Relaxed structures from a DFT study of these cases:
- a 2-atom Co cluster on bare θ-TaN(0001), ending in Ta
- a single Co adatom on bare θ-TaN(0001), ending in Ta
- a 3-atom Co cluster on bare θ-TaN(0001), ending in Ta
- a 4-atom Co cluster on bare θ-TaN(0001), ending in Ta
- a 5-atom Co cluster on bare θ-TaN(0001), ending in Ta
- a 6-atom Co cluster on bare θ-TaN(0001), ending in Ta

They can include metastable forms and reference structures, such as a clean host or a free molecule. Learned potentials proposed many of the starting structures, and made any amorphous part.

A clean slab (N36Ta48, net moment 7.9 μB), relaxed in r2SCAN+rVV10 with the first 36 atoms held:
84
Lattice="10.1499 0 0 -5.0749 8.79 0 0 0 27.1" pbc="T T F"
Ta 0 0 2
Ta 5.075 0 2
Ta 2.537 1.465 2
Ta 7.612 1.465 2
Ta 0 2.93 2
Ta 5.075 2.93 2
Ta -2.538 4.395 2
Ta 2.537 4.395 2
Ta 0 5.86 2
Ta 5.075 5.86 2
Ta -2.538 7.325 2
Ta 2.537 7.325 2
N 3.383 0 3.44
N 8.458 0 3.44
N 0.846 1.465 3.44
N 5.921 1.465 3.44
N -1.692 2.93 3.44
N 3.383 2.93 3.44
N 0.846 4.395 3.44
N 5.921 4.395 3.44
N -1.692 5.86 3.44
N 3.383 5.86 3.44
N -4.229 7.325 3.44
N 0.846 7.325 3.44
Ta 0 0 4.88
Ta 5.075 0 4.88
Ta 2.537 1.465 4.88
Ta 7.612 1.465 4.88
Ta 0 2.93 4.88
Ta 5.075 2.93 4.88
Ta -2.538 4.395 4.88
Ta 2.537 4.395 4.88
Ta 0 5.86 4.88
Ta 5.075 5.86 4.88
Ta -2.538 7.325 4.88
Ta 2.537 7.325 4.88
N 3.383 0 6.323
N 8.458 0 6.323
N 0.846 1.465 6.323
N 5.921 1.465 6.323
N -1.692 2.93 6.323
N 3.383 2.93 6.323
N 0.846 4.395 6.323
N 5.921 4.395 6.323
N -1.692 5.86 6.323
N 3.383 5.86 6.323
N -4.229 7.325 6.323
N 0.846 7.325 6.323
Ta 0 0 7.769
Ta 5.075 0 7.769
Ta 2.537 1.465 7.769
Ta 7.612 1.465 7.769
Ta 0 2.93 7.769
Ta 5.075 2.93 7.769
Ta -2.538 4.395 7.769
Ta 2.537 4.395 7.769
Ta 0 5.86 7.769
Ta 5.075 5.86 7.769
Ta -2.538 7.325 7.769
Ta 2.537 7.325 7.769
N 3.383 0 9.179
N 8.458 0 9.179
N 0.846 1.465 9.179
N 5.921 1.465 9.179
N -1.692 2.93 9.179
N 3.383 2.93 9.179
N 0.846 4.395 9.179
N 5.921 4.395 9.179
N -1.692 5.86 9.179
N 3.383 5.86 9.179
N -4.229 7.325 9.179
N 0.846 7.325 9.179
Ta 0 0 10.646
Ta 5.075 0 10.646
Ta 2.537 1.465 10.646
Ta 7.612 1.465 10.646
Ta 0 2.93 10.646
Ta 5.075 2.93 10.646
Ta -2.538 4.395 10.646
Ta 2.537 4.395 10.646
Ta 0 5.86 10.646
Ta 5.075 5.86 10.646
Ta -2.538 7.325 10.646
Ta 2.537 7.325 10.646

A clean slab (N36Ta48), relaxed in PBEsol with the first 36 atoms held:
84
Lattice="10.1499 0 0 -5.0749 8.79 0 0 0 27.1" pbc="T T F"
Ta 0 0 2
Ta 5.075 0 2
Ta 2.537 1.465 2
Ta 7.612 1.465 2
Ta 0 2.93 2
Ta 5.075 2.93 2
Ta -2.538 4.395 2
Ta 2.537 4.395 2
Ta 0 5.86 2
Ta 5.075 5.86 2
Ta -2.538 7.325 2
Ta 2.537 7.325 2
N 3.383 0 3.44
N 8.458 0 3.44
N 0.846 1.465 3.44
N 5.921 1.465 3.44
N -1.692 2.93 3.44
N 3.383 2.93 3.44
N 0.846 4.395 3.44
N 5.921 4.395 3.44
N -1.692 5.86 3.44
N 3.383 5.86 3.44
N -4.229 7.325 3.44
N 0.846 7.325 3.44
Ta 0 0 4.88
Ta 5.075 0 4.88
Ta 2.537 1.465 4.88
Ta 7.612 1.465 4.88
Ta 0 2.93 4.88
Ta 5.075 2.93 4.88
Ta -2.538 4.395 4.88
Ta 2.537 4.395 4.88
Ta 0 5.86 4.88
Ta 5.075 5.86 4.88
Ta -2.538 7.325 4.88
Ta 2.537 7.325 4.88
N 3.383 0 6.317
N 8.458 0 6.317
N 0.846 1.465 6.317
N 5.921 1.465 6.317
N -1.692 2.93 6.317
N 3.383 2.93 6.317
N 0.846 4.395 6.317
N 5.921 4.395 6.317
N -1.692 5.86 6.317
N 3.383 5.86 6.317
N -4.229 7.325 6.317
N 0.846 7.325 6.317
Ta 0 0 7.758
Ta 5.075 0 7.758
Ta 2.537 1.465 7.758
Ta 7.612 1.465 7.758
Ta 0 2.93 7.758
Ta 5.075 2.93 7.758
Ta -2.538 4.395 7.758
Ta 2.537 4.395 7.758
Ta 0 5.86 7.758
Ta 5.075 5.86 7.758
Ta -2.538 7.325 7.758
Ta 2.537 7.325 7.758
N 3.383 0 9.164
N 8.458 0 9.164
N 0.846 1.465 9.164
N 5.921 1.465 9.164
N -1.692 2.93 9.164
N 3.383 2.93 9.164
N 0.846 4.395 9.164
N 5.921 4.395 9.164
N -1.692 5.86 9.164
N 3.383 5.86 9.164
N -4.229 7.325 9.164
N 0.846 7.325 9.164
Ta 0 0 10.616
Ta 5.075 0 10.616
Ta 2.537 1.465 10.616
Ta 7.612 1.465 10.616
Ta 0 2.93 10.616
Ta 5.075 2.93 10.616
Ta -2.538 4.395 10.616
Ta 2.537 4.395 10.616
Ta 0 5.86 10.616
Ta 5.075 5.86 10.616
Ta -2.538 7.325 10.616
Ta 2.537 7.325 10.616

A slab (CoN36Ta48), relaxed in PBEsol with the first 36 atoms held:
85
Lattice="10.1499 0 0 -5.0749 8.79 0 0 0 27.1" pbc="T T F"
Ta 0 0 2
Ta 5.075 0 2
Ta 2.537 1.465 2
Ta 7.612 1.465 2
Ta 0 2.93 2
Ta 5.075 2.93 2
Ta -2.538 4.395 2
Ta 2.537 4.395 2
Ta 0 5.86 2
Ta 5.075 5.86 2
Ta -2.538 7.325 2
Ta 2.537 7.325 2
N 3.383 0 3.44
N 8.458 0 3.44
N 0.846 1.465 3.44
N 5.921 1.465 3.44
N -1.692 2.93 3.44
N 3.383 2.93 3.44
N 0.846 4.395 3.44
N 5.921 4.395 3.44
N -1.692 5.86 3.44
N 3.383 5.86 3.44
N -4.229 7.325 3.44
N 0.846 7.325 3.44
Ta 0 0 4.88
Ta 5.075 0 4.88
Ta 2.537 1.465 4.88
Ta 7.612 1.465 4.88
Ta 0 2.93 4.88
Ta 5.075 2.93 4.88
Ta -2.538 4.395 4.88
Ta 2.537 4.395 4.88
Ta 0 5.86 4.88
Ta 5.075 5.86 4.88
Ta -2.538 7.325 4.88
Ta 2.537 7.325 4.88
N 3.382 0.002 6.316
N 0.846 1.465 6.317
N 5.92 1.465 6.317
N -1.692 2.929 6.317
N 3.384 2.93 6.317
N 0.846 4.395 6.319
N 5.923 4.395 6.316
N -1.692 5.861 6.316
N 3.384 5.86 6.316
N -4.229 7.325 6.317
N 0.845 7.325 6.316
N 3.382 8.789 6.316
Ta 5.073 0.001 7.757
Ta 2.536 1.467 7.758
Ta 7.611 1.463 7.756
Ta -0.001 2.928 7.757
Ta 5.076 2.93 7.756
Ta -2.536 4.395 7.758
Ta 2.539 4.395 7.757
Ta -0.001 5.862 7.756
Ta 5.077 5.86 7.756
Ta -2.538 7.327 7.757
Ta 2.536 7.323 7.757
Ta 5.074 8.789 7.756
N 3.377 0.011 9.172
N 0.846 1.453 9.16
N 5.92 1.464 9.158
N 3.393 2.923 9.161
N 8.447 2.925 9.16
N 0.846 4.395 9.168
N 5.934 4.395 9.171
N -1.704 5.866 9.159
N 3.393 5.867 9.159
N -4.229 7.325 9.159
N 0.846 7.338 9.159
N 3.377 8.779 9.171
Ta 5.069 0.011 10.616
Ta 2.531 1.475 10.624
Ta 7.606 1.454 10.615
Ta -0.001 2.929 10.633
Ta 5.088 2.93 10.615
Ta -2.526 4.395 10.623
Ta 2.538 4.395 10.633
Ta -0.001 5.861 10.631
Ta 5.088 5.86 10.616
Ta -2.544 7.336 10.616
Ta 2.531 7.315 10.623
Ta 5.068 8.779 10.615
Co 0.842 4.397 12.351

A slab (CoN36Ta48, net moment 2.2 μB), relaxed in r2SCAN+rVV10 with the first 36 atoms held:
85
Lattice="10.1499 0 0 -5.0749 8.79 0 0 0 27.1" pbc="T T F"
Ta 0 0 2
Ta 5.075 0 2
Ta 2.537 1.465 2
Ta 7.612 1.465 2
Ta 0 2.93 2
Ta 5.075 2.93 2
Ta -2.538 4.395 2
Ta 2.537 4.395 2
Ta 0 5.86 2
Ta 5.075 5.86 2
Ta -2.538 7.325 2
Ta 2.537 7.325 2
N 3.383 0 3.44
N 8.458 0 3.44
N 0.846 1.465 3.44
N 5.921 1.465 3.44
N -1.692 2.93 3.44
N 3.383 2.93 3.44
N 0.846 4.395 3.44
N 5.921 4.395 3.44
N -1.692 5.86 3.44
N 3.383 5.86 3.44
N -4.229 7.325 3.44
N 0.846 7.325 3.44
Ta 0 0 4.88
Ta 5.075 0 4.88
Ta 2.537 1.465 4.88
Ta 7.612 1.465 4.88
Ta 0 2.93 4.88
Ta 5.075 2.93 4.88
Ta -2.538 4.395 4.88
Ta 2.537 4.395 4.88
Ta 0 5.86 4.88
Ta 5.075 5.86 4.88
Ta -2.538 7.325 4.88
Ta 2.537 7.325 4.88
N 3.382 0.001 6.321
N 0.846 1.465 6.322
N 5.921 1.465 6.323
N -1.692 2.93 6.322
N 3.383 2.93 6.322
N 0.846 4.395 6.325
N 5.922 4.395 6.322
N -1.692 5.86 6.322
N 3.383 5.86 6.322
N -4.229 7.325 6.323
N 0.846 7.325 6.322
N 3.382 8.789 6.322
Ta 5.074 0.001 7.768
Ta 2.537 1.465 7.769
Ta 7.612 1.464 7.768
Ta 0 2.93 7.769
Ta 5.076 2.93 7.768
Ta -2.537 4.395 7.769
Ta 2.537 4.395 7.769
Ta 0 5.86 7.769
Ta 5.076 5.86 7.768
Ta -2.538 7.326 7.768
Ta 2.537 7.325 7.769
Ta 5.074 8.789 7.768
N 3.379 0.007 9.186
N 0.848 1.455 9.176
N 5.92 1.465 9.178
N 3.391 2.923 9.176
N 8.448 2.927 9.176
N 0.846 4.395 9.193
N 5.929 4.395 9.186
N -1.702 5.863 9.176
N 3.391 5.867 9.176
N -4.229 7.325 9.178
N 0.848 7.335 9.176
N 3.379 8.783 9.186
Ta 5.067 0.005 10.645
Ta 7.612 1.456 10.645
Ta 5.083 2.934 10.645
Ta 5.083 5.856 10.645
Ta -2.538 7.334 10.645
Ta 5.067 8.785 10.645
Ta 2.531 1.475 10.654
Ta -0.011 2.911 10.653
Ta -2.526 4.395 10.654
Ta 2.56 4.395 10.653
Ta -0.012 5.88 10.653
Ta 2.531 7.315 10.654
Co 0.845 4.396 12.473

A clean slab (N36Ta48), relaxed in RPBE with the first 36 atoms held:
84
Lattice="10.1499 0 0 -5.0749 8.79 0 0 0 27.1" pbc="T T F"
Ta 0 0 2
Ta 5.075 0 2
Ta 2.537 1.465 2
Ta 7.612 1.465 2
Ta 0 2.93 2
Ta 5.075 2.93 2
Ta -2.538 4.395 2
Ta 2.537 4.395 2
Ta 0 5.86 2
Ta 5.075 5.86 2
Ta -2.538 7.325 2
Ta 2.537 7.325 2
N 3.383 0 3.44
N 8.458 0 3.44
N 0.846 1.465 3.44
N 5.921 1.465 3.44
N -1.692 2.93 3.44
N 3.383 2.93 3.44
N 0.846 4.395 3.44
N 5.921 4.395 3.44
N -1.692 5.86 3.44
N 3.383 5.86 3.44
N -4.229 7.325 3.44
N 0.846 7.325 3.44
Ta 0 0 4.88
Ta 5.075 0 4.88
Ta 2.537 1.465 4.88
Ta 7.612 1.465 4.88
Ta 0 2.93 4.88
Ta 5.075 2.93 4.88
Ta -2.538 4.395 4.88
Ta 2.537 4.395 4.88
Ta 0 5.86 4.88
Ta 5.075 5.86 4.88
Ta -2.538 7.325 4.88
Ta 2.537 7.325 4.88
N 3.383 0 6.345
N 8.458 0 6.345
N 0.846 1.465 6.345
N 5.921 1.465 6.345
N -1.692 2.93 6.345
N 3.383 2.93 6.345
N 0.846 4.395 6.345
N 5.921 4.395 6.345
N -1.692 5.86 6.345
N 3.383 5.86 6.345
N -4.229 7.325 6.345
N 0.846 7.325 6.345
Ta 0 0 7.813
Ta 5.075 0 7.813
Ta 2.537 1.465 7.813
Ta 7.612 1.465 7.813
Ta 0 2.93 7.813
Ta 5.075 2.93 7.813
Ta -2.538 4.395 7.813
Ta 2.537 4.395 7.813
Ta 0 5.86 7.813
Ta 5.075 5.86 7.813
Ta -2.538 7.325 7.813
Ta 2.537 7.325 7.813
N 3.383 0 9.247
N 8.458 0 9.247
N 0.846 1.465 9.247
N 5.921 1.465 9.247
N -1.692 2.93 9.247
N 3.383 2.93 9.247
N 0.846 4.395 9.247
N 5.921 4.395 9.247
N -1.692 5.86 9.247
N 3.383 5.86 9.247
N -4.229 7.325 9.247
N 0.846 7.325 9.247
Ta 0 0 10.729
Ta 5.075 0 10.729
Ta 2.537 1.465 10.729
Ta 7.612 1.465 10.729
Ta 0 2.93 10.729
Ta 5.075 2.93 10.729
Ta -2.538 4.395 10.729
Ta 2.537 4.395 10.729
Ta 0 5.86 10.729
Ta 5.075 5.86 10.729
Ta -2.538 7.325 10.729
Ta 2.537 7.325 10.729

A slab (CoN36Ta48, net moment 0.6 μB), relaxed in RPBE with the first 36 atoms held:
85
Lattice="10.1499 0 0 -5.0749 8.79 0 0 0 27.1" pbc="T T F"
Ta 0 0 2
Ta 5.075 0 2
Ta 2.537 1.465 2
Ta 7.612 1.465 2
Ta 0 2.93 2
Ta 5.075 2.93 2
Ta -2.538 4.395 2
Ta 2.537 4.395 2
Ta 0 5.86 2
Ta 5.075 5.86 2
Ta -2.538 7.325 2
Ta 2.537 7.325 2
N 3.383 0 3.44
N 8.458 0 3.44
N 0.846 1.465 3.44
N 5.921 1.465 3.44
N -1.692 2.93 3.44
N 3.383 2.93 3.44
N 0.846 4.395 3.44
N 5.921 4.395 3.44
N -1.692 5.86 3.44
N 3.383 5.86 3.44
N -4.229 7.325 3.44
N 0.846 7.325 3.44
Ta 0 0 4.88
Ta 5.075 0 4.88
Ta 2.537 1.465 4.88
Ta 7.612 1.465 4.88
Ta 0 2.93 4.88
Ta 5.075 2.93 4.88
Ta -2.538 4.395 4.88
Ta 2.537 4.395 4.88
Ta 0 5.86 4.88
Ta 5.075 5.86 4.88
Ta -2.538 7.325 4.88
Ta 2.537 7.325 4.88
N 3.382 0.002 6.344
N 0.845 1.465 6.345
N 5.921 1.465 6.345
N -1.692 2.93 6.345
N 3.383 2.93 6.345
N 0.846 4.395 6.347
N 5.922 4.395 6.344
N -1.692 5.86 6.345
N 3.383 5.86 6.345
N -4.229 7.325 6.345
N 0.845 7.325 6.345
N 3.382 8.788 6.344
Ta 5.074 0.001 7.811
Ta 2.536 1.467 7.813
Ta 7.612 1.464 7.811
Ta -0.001 2.929 7.814
Ta 5.076 2.93 7.811
Ta -2.536 4.395 7.813
Ta 2.538 4.395 7.814
Ta -0.001 5.861 7.814
Ta 5.076 5.86 7.811
Ta -2.538 7.326 7.811
Ta 2.536 7.323 7.813
Ta 5.074 8.789 7.811
N 0.846 1.453 9.244
N 5.92 1.465 9.242
N 3.393 2.924 9.244
N 8.448 2.924 9.244
N -1.702 5.866 9.244
N 3.393 5.866 9.244
N -4.229 7.325 9.242
N 0.846 7.337 9.244
N 3.378 0.009 9.255
N 0.846 4.395 9.255
N 5.931 4.395 9.255
N 3.378 8.781 9.255
Ta 5.068 0.013 10.728
Ta 2.532 1.474 10.736
Ta 7.604 1.453 10.728
Ta -0.004 2.924 10.746
Ta 5.089 2.929 10.728
Ta -2.527 4.395 10.736
Ta 2.545 4.395 10.746
Ta -0.004 5.866 10.746
Ta 5.089 5.861 10.728
Ta -2.546 7.337 10.728
Ta 2.532 7.316 10.736
Ta 5.068 8.777 10.728
Co 0.846 4.395 12.56

A slab (Co2N36Ta48, net moment 1.2 μB), relaxed in PBEsol with the first 36 atoms held:
86
Lattice="10.1499 0 0 -5.0749 8.79 0 0 0 27.1" pbc="T T F"
Ta 0 0 2
Ta 5.075 0 2
Ta 2.537 1.465 2
Ta 7.612 1.465 2
Ta 0 2.93 2
Ta 5.075 2.93 2
Ta -2.538 4.395 2
Ta 2.537 4.395 2
Ta 0 5.86 2
Ta 5.075 5.86 2
Ta -2.538 7.325 2
Ta 2.537 7.325 2
N 3.383 0 3.44
N 8.458 0 3.44
N 0.846 1.465 3.44
N 5.921 1.465 3.44
N -1.692 2.93 3.44
N 3.383 2.93 3.44
N 0.846 4.395 3.44
N 5.921 4.395 3.44
N -1.692 5.86 3.44
N 3.383 5.86 3.44
N -4.229 7.325 3.44
N 0.846 7.325 3.44
Ta 0 0 4.88
Ta 5.075 0 4.88
Ta 2.537 1.465 4.88
Ta 7.612 1.465 4.88
Ta 0 2.93 4.88
Ta 5.075 2.93 4.88
Ta -2.538 4.395 4.88
Ta 2.537 4.395 4.88
Ta 0 5.86 4.88
Ta 5.075 5.86 4.88
Ta -2.538 7.325 4.88
Ta 2.537 7.325 4.88
N 3.383 0 6.316
N 0.846 1.465 6.316
N 5.92 1.465 6.316
N -1.693 2.932 6.316
N 3.382 2.929 6.319
N 0.846 4.394 6.316
N 5.92 4.393 6.318
N -1.692 5.858 6.316
N 3.381 5.858 6.318
N -4.229 7.326 6.317
N 0.848 7.325 6.316
N 3.382 8.789 6.316
Ta 0 0.003 7.755
Ta 2.538 1.466 7.76
Ta 7.612 1.464 7.754
Ta -0.002 2.931 7.754
Ta 5.075 2.926 7.761
Ta 2.533 4.394 7.761
Ta 7.609 4.396 7.761
Ta -0.001 5.86 7.754
Ta 5.075 5.861 7.752
Ta -2.535 7.327 7.755
Ta 2.539 7.322 7.761
Ta 0.001 8.789 7.754
N -4.215 7.349 9.15
N 3.391 0.004 9.161
N 8.444 0.003 9.166
N 5.932 1.444 9.154
N 0.846 1.474 9.161
N 3.373 2.913 9.177
N 8.452 2.937 9.172
N 0.822 4.395 9.154
N 5.924 4.382 9.163
N -1.683 5.849 9.166
N 3.371 5.857 9.163
N 0.855 7.324 9.172
Ta 0 0.011 10.637
Ta 2.522 1.439 10.636
Ta 7.605 1.472 10.612
Ta -0.012 2.937 10.611
Ta 5.067 2.904 10.635
Ta -2.533 4.4 10.639
Ta 2.519 4.375 10.636
Ta 0.009 5.857 10.612
Ta 5.088 5.883 10.615
Ta -2.528 7.331 10.637
Ta 2.539 7.332 10.639
Ta 0.011 8.783 10.611
Co 5.896 7.282 12.349
Co 4.284 4.486 12.367

A slab (Co2N36Ta48), relaxed in PBEsol with the first 36 atoms held:
86
Lattice="10.1499 0 0 -5.0749 8.79 0 0 0 27.1" pbc="T T F"
Ta 0 0 2
Ta 5.075 0 2
Ta 2.537 1.465 2
Ta 7.612 1.465 2
Ta 0 2.93 2
Ta 5.075 2.93 2
Ta -2.538 4.395 2
Ta 2.537 4.395 2
Ta 0 5.86 2
Ta 5.075 5.86 2
Ta -2.538 7.325 2
Ta 2.537 7.325 2
N 3.383 0 3.44
N 8.458 0 3.44
N 0.846 1.465 3.44
N 5.921 1.465 3.44
N -1.692 2.93 3.44
N 3.383 2.93 3.44
N 0.846 4.395 3.44
N 5.921 4.395 3.44
N -1.692 5.86 3.44
N 3.383 5.86 3.44
N -4.229 7.325 3.44
N 0.846 7.325 3.44
Ta 0 0 4.88
Ta 5.075 0 4.88
Ta 2.537 1.465 4.88
Ta 7.612 1.465 4.88
Ta 0 2.93 4.88
Ta 5.075 2.93 4.88
Ta -2.538 4.395 4.88
Ta 2.537 4.395 4.88
Ta 0 5.86 4.88
Ta 5.075 5.86 4.88
Ta -2.538 7.325 4.88
Ta 2.537 7.325 4.88
N 3.383 -0.001 6.314
N 8.457 0.001 6.316
N 0.845 1.466 6.315
N 5.92 1.464 6.316
N -1.692 2.929 6.314
N 3.384 2.93 6.317
N 0.848 4.396 6.315
N 5.919 4.395 6.317
N -1.69 5.861 6.317
N 3.384 5.86 6.315
N -4.231 7.326 6.315
N 0.846 7.324 6.317
Ta -0.002 0.002 7.755
Ta 2.538 1.465 7.755
Ta 7.612 1.464 7.757
Ta 0.001 2.93 7.756
Ta 5.073 2.927 7.759
Ta -2.537 4.394 7.751
Ta 2.539 4.395 7.758
Ta 0.003 5.86 7.758
Ta 5.074 5.862 7.756
Ta -2.539 7.326 7.756
Ta 2.537 7.324 7.757
Ta 0 8.788 7.758
N 3.384 0.003 9.161
N 8.453 0.006 9.167
N 5.919 1.445 9.168
N 0.842 1.472 9.165
N -1.682 2.913 9.15
N 3.375 2.925 9.159
N 0.863 4.385 9.167
N 5.916 4.389 9.162
N -1.684 5.862 9.161
N 3.38 5.862 9.163
N -4.238 7.341 9.153
N 0.854 7.33 9.16
Ta -0.011 0.017 10.616
Ta 2.529 1.469 10.612
Ta 7.596 1.459 10.62
Ta 0.012 2.939 10.619
Ta 5.085 2.925 10.64
Ta -2.525 4.375 10.619
Ta 2.562 4.394 10.627
Ta 0 5.849 10.638
Ta 5.074 5.866 10.636
Ta -2.54 7.329 10.636
Ta 2.539 7.333 10.616
Ta -0.013 8.768 10.627
Co 5.95 4.456 12.366
Co -1.753 5.864 12.365

A slab (Co2N36Ta48, net moment 6.4 μB), relaxed in r2SCAN+rVV10 with the first 36 atoms held:
86
Lattice="10.1499 0 0 -5.0749 8.79 0 0 0 27.1" pbc="T T F"
Ta 0 0 2
Ta 5.075 0 2
Ta 2.537 1.465 2
Ta 7.612 1.465 2
Ta 0 2.93 2
Ta 5.075 2.93 2
Ta -2.538 4.395 2
Ta 2.537 4.395 2
Ta 0 5.86 2
Ta 5.075 5.86 2
Ta -2.538 7.325 2
Ta 2.537 7.325 2
N 3.383 0 3.44
N 8.458 0 3.44
N 0.846 1.465 3.44
N 5.921 1.465 3.44
N -1.692 2.93 3.44
N 3.383 2.93 3.44
N 0.846 4.395 3.44
N 5.921 4.395 3.44
N -1.692 5.86 3.44
N 3.383 5.86 3.44
N -4.229 7.325 3.44
N 0.846 7.325 3.44
Ta 0 0 4.88
Ta 5.075 0 4.88
Ta 2.537 1.465 4.88
Ta 7.612 1.465 4.88
Ta 0 2.93 4.88
Ta 5.075 2.93 4.88
Ta -2.538 4.395 4.88
Ta 2.537 4.395 4.88
Ta 0 5.86 4.88
Ta 5.075 5.86 4.88
Ta -2.538 7.325 4.88
Ta 2.537 7.325 4.88
N 8.457 0.001 6.322
N 0.845 1.467 6.322
N 5.92 1.464 6.322
N -1.691 2.929 6.321
N 3.383 2.93 6.322
N 0.847 4.395 6.322
N 5.919 4.394 6.323
N -1.69 5.861 6.323
N 3.384 5.86 6.322
N -4.229 7.325 6.322
N 0.846 7.325 6.323
N -1.693 8.789 6.322
Ta -0.001 0.002 7.766
Ta 2.536 1.464 7.768
Ta 7.612 1.464 7.769
Ta 0.001 2.93 7.769
Ta 5.073 2.928 7.769
Ta -2.538 4.396 7.763
Ta 2.538 4.395 7.77
Ta 0.003 5.861 7.769
Ta 5.075 5.86 7.769
Ta -2.538 7.325 7.769
Ta 2.538 7.325 7.768
Ta -0.001 8.789 7.77
N 3.381 0.001 9.183
N 8.455 0.006 9.185
N 5.92 1.449 9.184
N 0.842 1.471 9.185
N -1.684 2.917 9.169
N 3.372 2.926 9.178
N 0.86 4.387 9.184
N 5.912 4.388 9.182
N -1.681 5.864 9.182
N 3.383 5.862 9.183
N -4.237 7.339 9.172
N 0.854 7.333 9.178
Ta -0.009 0.015 10.642
Ta 2.525 1.462 10.648
Ta 5.061 2.908 10.65
Ta -2.523 4.369 10.633
Ta 0.026 5.861 10.65
Ta 2.546 7.334 10.648
Ta 7.592 1.471 10.658
Ta 0.005 2.951 10.658
Ta 2.563 4.395 10.658
Ta 5.079 5.876 10.661
Ta -2.553 7.33 10.661
Ta -0.014 8.768 10.658
Co 6.02 4.431 12.509
Co -1.774 5.793 12.509

A slab (Co2N36Ta48), relaxed in RPBE with the first 36 atoms held:
86
Lattice="10.1499 0 0 -5.0749 8.79 0 0 0 27.1" pbc="T T F"
Ta 0 0 2
Ta 5.075 0 2
Ta 2.537 1.465 2
Ta 7.612 1.465 2
Ta 0 2.93 2
Ta 5.075 2.93 2
Ta -2.538 4.395 2
Ta 2.537 4.395 2
Ta 0 5.86 2
Ta 5.075 5.86 2
Ta -2.538 7.325 2
Ta 2.537 7.325 2
N 3.383 0 3.44
N 8.458 0 3.44
N 0.846 1.465 3.44
N 5.921 1.465 3.44
N -1.692 2.93 3.44
N 3.383 2.93 3.44
N 0.846 4.395 3.44
N 5.921 4.395 3.44
N -1.692 5.86 3.44
N 3.383 5.86 3.44
N -4.229 7.325 3.44
N 0.846 7.325 3.44
Ta 0 0 4.88
Ta 5.075 0 4.88
Ta 2.537 1.465 4.88
Ta 7.612 1.465 4.88
Ta 0 2.93 4.88
Ta 5.075 2.93 4.88
Ta -2.538 4.395 4.88
Ta 2.537 4.395 4.88
Ta 0 5.86 4.88
Ta 5.075 5.86 4.88
Ta -2.538 7.325 4.88
Ta 2.537 7.325 4.88
N 8.457 0.001 6.343
N 0.845 1.467 6.343
N 5.919 1.464 6.344
N -1.692 2.93 6.344
N 3.384 2.93 6.345
N 0.847 4.395 6.344
N 5.92 4.394 6.346
N -1.691 5.86 6.346
N 3.384 5.86 6.343
N -4.23 7.326 6.343
N 0.846 7.324 6.345
N -1.693 8.789 6.343
Ta -0.001 0.002 7.809
Ta 2.538 1.465 7.811
Ta 7.611 1.465 7.812
Ta 0 2.931 7.812
Ta 5.074 2.928 7.814
Ta -2.538 4.395 7.812
Ta 2.539 4.395 7.813
Ta 0.002 5.86 7.814
Ta 5.075 5.861 7.812
Ta -2.539 7.325 7.812
Ta 2.537 7.324 7.81
Ta -0.001 8.788 7.813
N 3.381 0.003 9.247
N 8.454 0.006 9.249
N 0.842 1.471 9.249
N -1.684 2.916 9.238
N 3.375 2.924 9.243
N 3.381 5.862 9.247
N -4.238 7.34 9.235
N 0.854 7.329 9.242
N 5.919 1.446 9.251
N 0.863 4.387 9.251
N 5.914 4.389 9.251
N -1.683 5.863 9.251
Ta -0.012 0.02 10.727
Ta 2.526 1.467 10.728
Ta 7.598 1.46 10.732
Ta 0.012 2.94 10.732
Ta 5.075 2.913 10.746
Ta -2.526 4.376 10.746
Ta 2.564 4.395 10.74
Ta 0.014 5.851 10.746
Ta 5.074 5.869 10.748
Ta -2.545 7.33 10.748
Ta 2.541 7.336 10.727
Ta -0.014 8.767 10.74
Co 5.918 4.441 12.579
Co -1.729 5.885 12.579

A slab (Co3N36Ta48, net moment 2.6 μB), relaxed in PBEsol with the first 36 atoms held:
87
Lattice="10.1499 0 0 -5.0749 8.79 0 0 0 27.1" pbc="T T F"
Ta 0 0 2
Ta 5.075 0 2
Ta 2.537 1.465 2
Ta 7.612 1.465 2
Ta 0 2.93 2
Ta 5.075 2.93 2
Ta -2.538 4.395 2
Ta 2.537 4.395 2
Ta 0 5.86 2
Ta 5.075 5.86 2
Ta -2.538 7.325 2
Ta 2.537 7.325 2
N 3.383 0 3.44
N 8.458 0 3.44
N 0.846 1.465 3.44
N 5.921 1.465 3.44
N -1.692 2.93 3.44
N 3.383 2.93 3.44
N 0.846 4.395 3.44
N 5.921 4.395 3.44
N -1.692 5.86 3.44
N 3.383 5.86 3.44
N -4.229 7.325 3.44
N 0.846 7.325 3.44
Ta 0 0 4.88
Ta 5.075 0 4.88
Ta 2.537 1.465 4.88
Ta 7.612 1.465 4.88
Ta 0 2.93 4.88
Ta 5.075 2.93 4.88
Ta -2.538 4.395 4.88
Ta 2.537 4.395 4.88
Ta 0 5.86 4.88
Ta 5.075 5.86 4.88
Ta -2.538 7.325 4.88
Ta 2.537 7.325 4.88
N 8.457 0 6.316
N 0.845 1.464 6.316
N 5.921 1.464 6.313
N -1.691 2.93 6.316
N 3.381 2.927 6.315
N 0.845 4.395 6.313
N 5.923 4.394 6.315
N -1.691 5.859 6.316
N 3.381 5.862 6.315
N -4.229 7.325 6.313
N 0.845 7.326 6.316
N -1.693 8.789 6.316
Ta 0 0.001 7.757
Ta 5.076 -0.001 7.758
Ta 2.535 1.462 7.76
Ta 7.613 1.464 7.757
Ta -0.001 2.931 7.758
Ta 5.075 2.929 7.751
Ta -2.534 4.395 7.76
Ta 2.536 4.395 7.751
Ta -0.001 5.86 7.757
Ta 5.075 5.861 7.751
Ta -2.537 7.326 7.757
Ta 2.535 7.328 7.76
N 8.457 0.011 9.166
N 0.833 1.458 9.167
N 5.928 1.452 9.15
N -1.681 2.923 9.166
N 3.375 2.917 9.153
N 0.831 4.395 9.15
N 5.934 4.394 9.153
N -1.682 5.865 9.166
N 3.375 5.871 9.153
N -4.222 7.338 9.151
N 0.834 7.331 9.166
N -1.692 8.776 9.167
Ta 5.061 0.002 10.622
Ta 2.536 1.463 10.644
Ta 7.618 1.478 10.621
Ta 0.009 2.919 10.622
Ta 5.088 2.907 10.623
Ta -2.537 4.395 10.643
Ta 2.511 4.395 10.623
Ta 0.008 5.871 10.621
Ta 5.087 5.882 10.623
Ta -2.533 7.311 10.621
Ta 2.537 7.326 10.643
Ta 5.06 8.787 10.621
Co 3.467 3.076 12.393
Co 5.751 4.393 12.395
Co 3.468 5.711 12.395
